Relaxed crystal structures

MoOsSi (Pnma), no spin, relaxed in PBE:
{"group": "Pnma", "cell": {"a": 6.071, "b": 3.997, "c": 7.114}, "sites": [["Mo", "4c", 0.9855, 0.25, 0.1849], ["Os", "4c", 0.3527, 0.25, 0.9372], ["Si", "4c", 0.2432, 0.25, 0.6156]]}

TaTcSi (Pnma), relaxed in PBE:
{"group": "Pnma", "cell": {"a": 6.166, "b": 3.923, "c": 7.542}, "sites": [["Ta", "4c", 0.9686, 0.25, 0.1753], ["Tc", "4c", 0.3375, 0.25, 0.9463], ["Si", "4c", 0.2262, 0.25, 0.6333]]}
